Relaxed crystal structures

Li5AgAs2 (P-6m2), relaxed in r2SCAN+rVV10:
{"group": "P-6m2", "cell": {"a": 4.421, "c": 7.769}, "sites": [["Ag", "1a", 0, 0, 0], ["As", "1c", "1/3", "2/3", 0], ["Li", "1b", 0, 0, 0.5], ["As", "1f", "2/3", "1/3", 0.5], ["Li", "2h", "1/3", "2/3", 0.3358], ["Li", "2i", "2/3", "1/3", 0.1689]]}

Li5CuAs2 (Pmma), relaxed in r2SCAN+rVV10:
{"group": "Pmma", "cell": {"a": 7.807, "b": 4.226, "c": 7.367}, "sites": [["Cu", "2e", 0.25, 0, -0.0003], ["Li", "2f", 0.25, 0.5, 0.497], ["As", "2e", 0.25, 0, 0.3285], ["As", "2f", 0.25, 0.5, 0.8351], ["Li", "4i", 0.5817, 0, 0.3227], ["Li", "4j", 0.5893, 0.5, 0.8417]]}

Li5AuAs2 (Pmma), relaxed in r2SCAN+rVV10:
{"group": "Pmma", "cell": {"a": 7.814, "b": 4.399, "c": 7.539}, "sites": [["Au", "2e", 0.25, 0, 0.003], ["Li", "2f", 0.25, 0.5, 0.4957], ["As", "2e", 0.25, 0, 0.3473], ["As", "2f", 0.25, 0.5, 0.824], ["Li", "4i", 0.5789, 0, 0.323], ["Li", "4j", 0.5885, 0.5, 0.8414]]}
